Relaxed structures: amorphous Fe67B24Si9

A learned potential made each cell by melting and quenching, and DFT then relaxed it at 0 K.

A cell of the glass, with its volume free (24 B, 67 Fe and 9 Si atoms), relaxed in r2SCAN:
100
Lattice="10.0687 0 0 0 10.0687 0 0 0 10.0687" pbc="T T T"
B 2.362 5.734 0.04
B 7.061 1.036 0.064
Fe 0.699 2.334 0.373
Fe 8.324 2.723 0.443
Fe 3.218 3.795 0.389
Fe 6.062 6.565 0.465
B 3.203 9.78 0.495
B 9.459 6.276 0.584
B 4.421 8.2 0.619
Fe 7.931 5.047 0.779
Fe 0.653 4.668 0.879
Fe 1.188 9.957 0.967
Fe 9.557 8.235 1.051
Fe 7.42 9.229 1.149
Fe 5.145 0.192 1.234
Fe 5.691 4.192 1.196
Fe 2.952 1.541 1.455
Fe 3.834 6.215 1.509
B 7.914 7.024 1.515
Fe 1.351 6.835 1.602
B 4.816 2.381 1.701
Fe 6.827 1.704 1.979
B 1.702 3.252 1.975
Fe 3.074 8.751 2.218
Fe 9.219 0.457 2.347
B 0.943 1.663 2.313
B 7.55 3.736 2.343
Fe 5.633 7.939 2.365
Fe 9.576 3.208 2.565
Fe 3.627 3.817 2.767
Fe 9.188 5.694 2.861
Fe 6.736 5.754 2.904
Si 0.605 8.519 3.054
Fe 1.544 4.997 3.166
Fe 8.311 7.95 3.439
Si 6.832 9.792 3.437
Fe 1.818 0.321 3.538
Si 3.952 1.501 3.466
Fe 5.852 3.296 3.495
Si 2.629 7.019 3.707
B 0.033 1.622 3.974
Fe 1.86 2.733 4.02
Fe 4.538 5.698 3.987
Fe 7.965 1.91 4.096
B 7.768 4.166 4.051
Fe 4.404 9.204 4.191
Fe 5.684 1.219 4.838
B 6.249 4.894 4.802
Fe 0.306 6.792 4.809
Fe 6.278 7.442 4.773
Fe 9.688 9.694 4.847
Fe 9.779 3.906 4.877
Fe 2.115 8.767 5.227
B 1.086 1.148 5.301
Fe 4.154 3.312 5.267
Fe 8.099 5.789 5.44
Fe 2.478 5.223 5.471
Fe 3.159 1.03 5.647
B 8.567 7.98 5.571
Si 4.104 7.266 5.946
Fe 6.958 3.305 5.973
Fe 9.28 1.812 6.097
Si 7.196 0.672 6.376
B 0.409 8.383 6.421
Fe 1.753 2.886 6.491
Fe 5.237 5.308 6.57
Fe 4.966 9.372 6.57
B 1.257 6.828 6.775
B 8.751 3.765 6.95
Fe 0.428 4.926 6.891
Fe 6.937 7.875 6.989
Fe 1.142 0.25 7.116
Fe 5.109 1.622 7.308
Fe 9.218 6.945 7.302
Fe 8.868 9.487 7.305
B 3.275 0.259 7.484
Fe 2.559 8.27 7.526
Fe 3.782 3.614 7.671
B 5.902 3.579 7.903
Fe 7.277 5.331 7.871
Fe 2.932 5.907 7.892
Fe 7.574 2.281 8.196
Fe 10.021 2.338 8.206
Fe 5.031 7.373 8.402
Fe 6.685 9.854 8.586
Fe 2.654 1.797 8.779
Si 1.563 4.043 8.764
Si 0.349 8.688 8.895
Fe 9.203 4.561 8.965
Fe 0.764 6.433 9.016
Fe 4.359 9.661 8.981
B 2.276 9.787 8.981
B 0.859 0.738 9.139
Si 4.922 5.048 9.159
Fe 8.005 7.597 9.314
B 6.837 3.921 9.418
Fe 8.975 0.376 9.723
Fe 5.334 2.222 9.699
Fe 2.572 7.842 9.875
B 5.934 8.54 9.954

A cell of the glass, with its volume free (24 B, 67 Fe and 9 Si atoms), relaxed in r2SCAN:
100
Lattice="10.0822 0 0 0 10.0822 0 0 0 10.0822" pbc="T T T"
Fe 2.152 3.049 0.011
B 1.133 4.913 0.065
B 7.845 8.877 0.162
Fe 4.629 2.751 0.38
Fe 5.738 5.351 0.45
Fe 9.969 8.614 0.491
B 1.698 9.594 0.486
Fe 3.222 5.047 0.634
B 8.848 0.166 0.749
Fe 7.046 3.049 0.758
Fe 9.612 3.774 0.899
Fe 4.101 7.193 1.16
Fe 6.691 0.381 1.289
Fe 2.91 0.808 1.545
B 0.443 0.131 1.63
Si 7.895 5.39 1.61
Fe 0.235 6.165 1.595
B 8.676 7.547 1.577
B 1.441 4.302 1.668
Fe 6.619 7.702 1.789
Si 4.695 9.299 1.944
Fe 8.779 1.68 1.984
Fe 1.03 2.241 2.236
Fe 2.187 8.392 2.206
B 4.457 5.563 2.335
B 6.745 2.168 2.536
Fe 5.432 3.774 2.482
B 0.045 8.001 2.553
Fe 3.025 3.484 2.804
Fe 2.392 5.95 2.781
Fe 8.576 9.401 2.774
Fe 4.87 1.396 3.033
Fe 8.031 3.675 3.205
Fe 6.387 5.746 3.429
Fe 4.563 7.436 3.446
Fe 0.974 0.166 3.533
Fe 0.236 4.314 3.489
Fe 8.427 6.989 3.528
B 2.634 1.506 3.557
B 9.541 2.096 3.779
Fe 6.417 8.908 4.011
Fe 7.429 1.172 4.102
Fe 3.478 9.722 4.113
B 9.916 8.563 4.176
Fe 0.562 6.636 4.262
Fe 4.285 5.197 4.424
Fe 6.189 3.201 4.739
Fe 1.189 2.495 4.795
Si 2.694 7.307 4.798
Fe 3.768 2.511 5.027
Si 2.175 4.667 4.959
Fe 9.353 0.258 5.092
Fe 8.356 5.152 5.113
B 2.107 0.777 5.225
Fe 5.464 0.57 5.493
Fe 8.821 2.686 5.58
Fe 6.422 6.52 5.772
Fe 8.675 7.927 5.771
Fe 4.483 8.362 5.764
Fe 1.208 8.985 5.882
B 6.491 8.67 6.142
B 6.921 1.99 6.223
Fe 0.276 4.303 6.267
Si 5.078 4.33 6.412
Si 0.937 6.604 6.501
Fe 3.785 6.096 6.737
Fe 7.574 0.207 6.75
Fe 0.575 1.329 6.888
Fe 2.456 3.258 7.047
B 9.511 9.458 7.008
Fe 3.097 0.558 7.089
Fe 7.325 3.913 7.051
Fe 5.067 2.196 7.352
B 5.422 7.579 7.442
Fe 8.831 5.857 7.45
Fe 2.697 8.024 7.56
Fe 5.25 9.596 7.696
Fe 7.523 8.085 7.88
Fe 6.208 5.831 8.19
Fe 10.072 7.781 8.213
Fe 1.879 5.406 8.299
B 1.791 1.777 8.482
Fe 0.08 3.349 8.498
Si 1.309 9.666 8.515
Fe 7.128 1.891 8.596
Fe 4.135 4.258 8.591
B 3.449 2.22 8.685
Fe 8.912 0.107 8.78
B 6.084 3.749 9.023
Si 4.021 6.637 9.009
B 6.897 9.875 8.967
Fe 8.048 4.433 9.301
B 9.939 5.732 9.331
Si 4.917 0.665 9.647
Fe 5.825 8.184 9.68
Fe 3.426 8.997 9.75
Fe 8.129 6.793 9.839
B 8.713 2.132 9.915
Fe 0.479 1.259 10.028
Fe 1.755 7.167 9.993

A cell of the glass, with its volume free (24 B, 67 Fe and 9 Si atoms), relaxed in r2SCAN:
100
Lattice="10.0546 0 0 0 10.0546 0 0 0 10.0546" pbc="T T T"
Fe 4.108 3.69 0.087
B 2.024 4.022 0.072
Fe 8.33 9.68 0.118
Fe 4.015 1.236 0.156
B 2.207 2.252 0.216
B 5.821 2.272 0.201
B 6.851 6.099 0.321
Si 2.16 7.169 0.352
Fe 8.73 7.224 0.438
B 4.826 9.484 0.723
Fe 0.394 1.001 0.923
Fe 0.554 5.355 0.929
Fe 2.394 9.419 1.028
Si 9.271 3.122 1.19
Fe 6.33 0.741 1.491
B 8.359 1.17 1.61
Fe 8.048 5.084 1.597
B 2.526 1.39 1.738
Fe 2.976 5.257 1.672
Fe 4.178 7.735 1.679
Fe 5.498 4.995 1.836
Si 0.144 8.787 1.839
B 5.928 8.843 1.885
Si 4.748 2.536 2.084
Fe 1.424 3.176 2.066
Fe 7.135 2.956 2.283
Fe 6.723 6.998 2.401
Fe 4.138 0.216 2.507
Fe 7.92 9.134 2.546
Fe 9.386 6.723 2.787
Fe 1.824 7.239 2.818
B 1.115 5.259 2.925
Fe 1.73 0.029 3.194
B 7.537 1.065 3.182
Fe 9.513 4.129 3.285
Fe 9.65 1.281 3.356
Fe 4.401 6.323 3.509
B 3.414 8.465 3.6
Fe 2.989 2.255 3.723
Fe 5.649 8.824 3.892
Fe 4.909 3.921 3.963
Fe 7.331 5.12 4.027
Fe 5.71 1.612 4.249
Fe 9.772 8.94 4.289
Fe 2.493 4.693 4.482
Fe 7.972 2.605 4.621
B 2.793 6.747 4.619
B 5.983 6.901 4.626
Fe 8.002 7.403 4.74
Fe 3.723 0.188 4.873
Fe 0.685 2.995 4.949
Fe 0.296 5.879 4.87
Fe 7.411 10.042 4.944
Fe 1.81 8.415 5.069
Fe 1.568 0.768 5.404
B 9.067 4.224 5.413
Fe 4.255 7.945 5.537
Fe 9.343 0.871 5.917
Fe 4.699 5.559 5.869
B 6.738 6.047 5.917
Fe 4.08 2.814 6.006
B 9.762 7.457 6.089
B 6.92 1.713 6.207
Fe 6.575 3.913 6.151
B 8.612 8.845 6.185
Fe 6.5 8.074 6.545
Fe 5.356 0.268 6.576
Fe 2.166 6.574 6.576
B 2.93 4.544 6.726
Fe 8.536 5.681 6.755
B 3.119 1.17 6.859
Fe 0.783 4.49 6.986
Si 1.029 2.158 7.122
Fe 0.506 9.003 7.122
Fe 2.965 9.169 7.093
Fe 8.662 2.851 7.18
Fe 7.671 0.229 7.543
Si 4.418 7.188 7.723
Si 4.796 4.465 7.949
Fe 5.869 2.341 8.028
B 7.309 4.069 8.057
B 4.05 0.646 8.221
Fe 6.616 6.134 8.165
Fe 2.878 2.951 8.263
Fe 0.29 6.648 8.275
B 2.022 7.803 8.311
Si 8.317 8.012 8.259
Si 9.639 0.805 8.561
Fe 1.966 0.665 8.771
Fe 2.665 5.516 8.752
B 0.794 4.803 9.008
Fe 5.934 0.248 9.123
Fe 8.776 4.844 9.246
Fe 0.434 2.879 9.292
Fe 3.745 8.719 9.274
Fe 0.502 8.79 9.542
Fe 7.848 2.063 9.652
Fe 6.428 4.163 9.823
Fe 4.757 6.184 9.859
Fe 6.37 8.103 10.028

A cell of the glass, with its volume free (24 B, 67 Fe and 9 Si atoms), relaxed in r2SCAN:
100
Lattice="10.0658 0 0 0 10.0658 0 0 0 10.0658" pbc="T T T"
B 4.963 8.89 0.225
Fe 5.688 0.891 0.257
Fe 1.765 2.261 0.253
Fe 8.342 4.601 0.291
Fe 6.316 6.256 0.306
Si 7.662 2.203 0.608
Fe 9.65 0.87 0.989
Fe 1.032 7.079 1.045
Fe 5.996 3.98 1.058
Fe 3.533 7.519 1.142
Fe 2.857 4.828 1.182
Fe 8.392 7.127 1.295
Si 0.022 3.134 1.422
Fe 1.56 9.701 1.514
Fe 7.474 9.872 1.548
B 9.497 8.79 1.811
Fe 5.988 7.836 1.91
Fe 3.45 1.82 1.968
Fe 4.53 9.751 2.043
Fe 9.951 5.247 2.299
Fe 5.834 2.046 2.417
Fe 4.87 5.807 2.441
B 4.369 3.704 2.471
B 2.1 8.086 2.587
Fe 8.126 2.891 2.786
Fe 7.377 5.461 2.778
Fe 1.954 3.789 3.035
Fe 9.485 0.11 3.245
Fe 1.222 1.537 3.163
Fe 2.268 6.235 3.249
B 2.978 0.392 3.39
Fe 0.014 7.318 3.494
Fe 7.881 8.308 3.514
B 5.901 9.021 3.499
B 10.026 3.457 3.557
B 3.752 4.702 3.72
Si 7.299 0.639 3.856
Fe 3.833 8.332 3.959
Fe 4.926 0.665 4.178
Fe 1.452 9.115 4.227
Fe 3.736 2.676 4.268
B 0.802 5.1 4.36
Fe 5.993 7.007 4.394
B 3.99 6.226 4.496
B 8.069 6.433 4.517
Si 6.392 2.935 4.558
Fe 8.9 2.065 4.942
Fe 8.87 4.59 4.883
B 0.511 0.717 5.084
Fe 1.108 2.825 5.303
Fe 8.924 9.522 5.372
Fe 2.59 0.802 5.488
Fe 2.667 4.726 5.473
Fe 1.796 6.932 5.558
B 7.669 7.753 5.606
Fe 6.308 9.232 5.568
Fe 5.085 4.732 5.666
B 4.329 9.608 5.829
B 2.775 8.754 5.878
Fe 9.467 6.852 6.048
B 0.552 5.021 6.137
B 3.037 2.802 6.195
Fe 4.347 7.301 6.254
Fe 4.901 1.58 6.434
Fe 7.115 5.814 6.352
B 9.577 3.323 6.603
Fe 7.406 3.357 6.62
Si 7.469 0.965 6.708
Fe 0.897 9.14 6.939
Fe 9.956 1.29 7.016
B 2.55 7.772 7.337
Si 6.279 7.634 7.541
Fe 8.431 8.767 7.475
Fe 1.374 3.786 7.591
B 4.994 5.796 7.591
Fe 4.302 3.611 7.682
Fe 2.813 5.737 7.738
Fe 3.388 9.668 7.666
Fe 9.101 4.877 7.761
Fe 2.451 1.775 7.92
Fe 5.763 9.879 7.995
Fe 0.655 6.735 8.178
B 4.478 1.38 8.488
Si 6.64 4.722 8.502
Fe 6.431 2.344 8.563
Fe 8.117 6.701 8.692
Fe 4.264 7.612 8.84
Fe 8.161 0.567 9.037
Fe 9.522 2.676 8.986
Si 0.812 0.422 9.068
B 2.693 3.926 9.17
Fe 1.998 8.389 9.287
Fe 4.406 5.22 9.529
B 2.518 6.332 9.73
Fe 6.918 8.556 9.668
Fe 0.874 4.73 9.808
Fe 9.548 8.622 9.794
Fe 3.352 0.271 9.953
Si 4.191 2.807 10.042
B 9.587 6.244 9.963
